Relaxed structures: P21/m HfTe3(101) on F-43m InAs(110)

3 cells of HfTe3(101) on 6 of InAs(110), with [010] along [001]; the film is strained by +3.7% and +3.3% in the plane and −2.0% along its normal. The learned potential PET-MAD placed the film on the substrate, for up to three pairs of terminations. DFT then relaxed up to 6 Å on each side of the interface, with the rest of the substrate held and the rest of the film rigid, and the same atoms of each slab alone.

The interface (66 As, 18 Hf, 66 In and 54 Te atoms), relaxed in r2SCAN+rVV10:
204
Lattice="0 12.1754 0 -12.914 0 0 0 0 50.4" pbc="T T F"
As -10.756 1.722 6.821
As -6.452 1.722 6.821
As -2.147 1.722 6.821
As -10.756 7.81 6.821
As -6.452 7.81 6.821
As -2.147 7.81 6.821
In -12.911 0.433 7.553
In -8.607 0.433 7.553
In -4.302 0.433 7.553
In -12.911 6.521 7.553
In -8.607 6.521 7.553
In -4.302 6.521 7.553
In -10.752 3.034 9.132
In -6.447 3.034 9.132
In -2.143 3.034 9.132
In -10.752 9.122 9.132
In -6.447 9.122 9.132
In -2.143 9.122 9.132
As -12.905 4.554 9.255
As -8.6 4.554 9.255
As -4.296 4.554 9.255
As -12.905 10.642 9.255
As -8.6 10.642 9.255
As -4.296 10.642 9.255
As -10.758 1.553 11.348
As -6.453 1.553 11.348
As -2.148 1.553 11.348
As -10.758 7.641 11.348
As -6.453 7.641 11.348
As -2.148 7.641 11.348
In -12.911 0.021 11.407
In -8.606 0.021 11.407
In -4.301 0.021 11.407
In -12.911 6.109 11.407
In -8.606 6.109 11.407
In -4.301 6.109 11.407
In -10.762 3.044 13.524
In -6.457 3.044 13.524
In -2.152 3.044 13.524
As -8.609 4.566 13.524
As -4.305 4.566 13.524
As 0 4.566 13.524
In -10.762 9.132 13.524
In -6.457 9.132 13.524
In -2.152 9.132 13.524
As -8.609 10.653 13.524
As -4.305 10.653 13.524
As 0 10.653 13.524
In -8.609 0 15.676
In -4.305 0 15.676
In 0 0 15.676
As -10.762 1.522 15.676
As -6.457 1.522 15.676
As -2.152 1.522 15.676
In -8.609 6.088 15.676
In -4.305 6.088 15.676
In 0 6.088 15.676
As -10.762 7.61 15.676
As -6.457 7.61 15.676
As -2.152 7.61 15.676
In -10.762 3.044 17.829
In -6.457 3.044 17.829
In -2.152 3.044 17.829
As -8.609 4.566 17.829
As -4.305 4.566 17.829
As 0 4.566 17.829
In -10.762 9.132 17.829
In -6.457 9.132 17.829
In -2.152 9.132 17.829
As -8.609 10.653 17.829
As -4.305 10.653 17.829
As 0 10.653 17.829
In -8.609 0 19.981
In -4.305 0 19.981
In 0 0 19.981
As -10.762 1.522 19.981
As -6.457 1.522 19.981
As -2.152 1.522 19.981
In -8.609 6.088 19.981
In -4.305 6.088 19.981
In 0 6.088 19.981
As -10.762 7.61 19.981
As -6.457 7.61 19.981
As -2.152 7.61 19.981
In -10.762 3.044 22.133
In -6.457 3.044 22.133
In -2.152 3.044 22.133
As -8.609 4.566 22.133
As -4.305 4.566 22.133
As 0 4.566 22.133
In -10.762 9.132 22.133
In -6.457 9.132 22.133
In -2.152 9.132 22.133
As -8.609 10.653 22.133
As -4.305 10.653 22.133
As 0 10.653 22.133
In -12.893 6.137 24.235
In -4.339 0.016 24.281
As -10.753 1.494 24.274
As -6.491 1.526 24.302
As -2.163 1.503 24.256
In -8.641 6.069 24.302
In -4.341 6.144 24.256
As -10.739 7.647 24.301
As -6.502 7.643 24.317
As -2.167 7.644 24.313
In -8.616 12.15 24.275
In -12.902 12.165 24.27
In -2.219 3.2 26.276
As -12.837 4.431 26.252
As -12.813 10.539 26.35
As -8.696 4.534 26.444
As -4.441 4.579 26.368
In -2.192 9.273 26.43
In -10.733 2.861 26.529
In -6.554 3.026 26.481
In -6.459 9.186 26.476
As -8.608 10.697 26.492
As -4.352 10.753 26.516
In -10.637 8.984 26.593
In -12.704 6.335 27.965
In -12.812 0.154 28.222
In -8.663 0.455 28.262
As -2.16 1.572 28.283
As -2.206 7.408 28.273
In -4.498 0.376 28.446
In -4.412 6.041 28.555
As -6.613 7.553 28.558
In -8.754 5.946 28.678
As -10.835 1.706 28.933
As -6.566 1.895 28.885
As -10.731 7.722 28.891
Te -1.052 2.587 30.529
Te -1.078 10.752 30.543
Te -1.027 6.772 30.676
Te -7.476 8.651 30.844
Te -4.14 4.634 31.043
Te -4.008 8.667 31.224
Te -4.149 0.486 31.29
Te -7.994 4.812 31.283
Te -7.972 0.399 31.809
Hf -6.021 2.627 32.151
Hf -5.896 6.664 32.383
Hf -5.789 10.556 32.469
Te -12.231 10.694 32.647
Hf -1.479 0.606 32.719
Hf -1.54 4.609 32.739
Hf -1.482 8.642 32.838
Te -12.293 2.621 32.934
Te -12.277 6.563 32.981
Te -3.304 2.586 33.956
Te -3.259 6.623 34.038
Te -3.199 10.705 34.057
Te -6.678 0.594 34.256
Te -6.529 4.548 34.27
Te -6.717 8.644 34.325
Te -10.4 2.589 35.238
Te -10.362 6.627 35.25
Te -10.38 10.699 35.309
Te -0.723 0.547 35.746
Te -0.748 4.606 35.776
Te -0.7 8.688 35.786
Te -4.711 0.531 36.893
Te -4.711 4.589 36.893
Te -4.711 8.648 36.893
Hf -2.52 2.587 36.98
Hf -2.52 6.645 36.98
Hf -2.52 10.704 36.98
Hf -10.896 0.557 37.396
Hf -10.896 4.615 37.396
Hf -10.896 8.674 37.396
Te -8.704 2.601 37.477
Te -8.704 6.66 37.477
Te -8.704 10.718 37.477
Te -12.662 2.589 38.657
Te -12.662 6.648 38.657
Te -12.662 10.706 38.657
Te -2.96 0.569 39.089
Te -2.96 4.627 39.089
Te -2.96 8.686 39.089
Te -6.677 2.573 39.914
Te -6.677 6.631 39.914
Te -6.677 10.69 39.914
Te -10.114 0.557 40.285
Te -10.114 4.616 40.285
Te -10.114 8.674 40.285
Hf -11.805 2.588 41.646
Hf -11.805 6.646 41.646
Hf -11.805 10.705 41.646
Te -1.062 0.55 41.652
Te -1.062 4.609 41.652
Te -1.062 8.667 41.652
Hf -7.607 0.552 41.856
Hf -7.607 4.611 41.856
Hf -7.607 8.669 41.856
Te -5.5 2.586 42.455
Te -5.5 6.644 42.455
Te -5.5 10.703 42.455
Te -9.166 2.584 43.24
Te -9.166 6.642 43.24
Te -9.166 10.701 43.24
Te -12.171 0.565 43.76
Te -12.171 4.624 43.76
Te -12.171 8.682 43.76

The strained slab of P21/m HfTe3(101) alone (18 Hf and 54 Te atoms), relaxed in r2SCAN+rVV10:
72
Lattice="0 12.1754 0 -12.914 0 0 0 0 26.88" pbc="T T F"
Te -1.386 2.601 6.851
Te -1.386 6.659 6.851
Te -1.386 10.718 6.851
Te -4.383 0.574 7.3
Te -4.383 4.632 7.3
Te -4.383 8.691 7.3
Te -8.051 0.572 8.131
Te -8.051 4.631 8.13
Te -8.051 8.689 8.131
Hf -5.914 2.603 8.696
Hf -5.914 6.661 8.696
Hf -5.914 10.72 8.696
Te -12.509 2.601 8.939
Te -12.509 6.659 8.94
Te -12.509 10.717 8.939
Hf -1.765 0.572 8.963
Hf -1.765 4.63 8.963
Hf -1.765 8.688 8.964
Te -3.429 2.6 10.309
Te -3.429 6.659 10.309
Te -3.429 10.717 10.309
Te -6.868 0.577 10.628
Te -6.868 4.635 10.628
Te -6.868 8.694 10.628
Te -10.513 2.597 11.533
Te -10.513 6.655 11.533
Te -10.513 10.714 11.533
Te -0.859 0.571 11.975
Te -0.859 4.63 11.975
Te -0.859 8.688 11.975
Te -4.827 0.547 13.141
Te -4.827 4.606 13.141
Te -4.827 8.664 13.141
Hf -2.636 2.603 13.228
Hf -2.636 6.661 13.228
Hf -2.636 10.72 13.228
Hf -11.012 0.573 13.644
Hf -11.012 4.632 13.644
Hf -11.012 8.69 13.644
Te -8.819 2.618 13.725
Te -8.819 6.676 13.725
Te -8.819 10.734 13.725
Te -12.777 2.606 14.904
Te -12.777 6.664 14.904
Te -12.777 10.723 14.904
Te -3.076 0.585 15.337
Te -3.076 4.644 15.337
Te -3.076 8.702 15.337
Te -6.792 2.589 16.162
Te -6.792 6.648 16.162
Te -6.792 10.706 16.162
Te -10.23 0.574 16.533
Te -10.23 4.632 16.533
Te -10.23 8.691 16.533
Te -1.177 0.567 17.9
Hf -11.92 2.604 17.893
Te -1.177 4.625 17.9
Hf -11.92 6.662 17.893
Te -1.177 8.684 17.9
Hf -11.92 10.721 17.893
Hf -7.722 0.568 18.104
Hf -7.722 4.627 18.104
Hf -7.722 8.685 18.104
Te -5.615 2.602 18.703
Te -5.615 6.661 18.703
Te -5.615 10.719 18.703
Te -9.282 2.6 19.488
Te -9.282 6.659 19.488
Te -9.282 10.717 19.488
Te -12.286 0.582 20.008
Te -12.286 4.64 20.008
Te -12.286 8.698 20.008
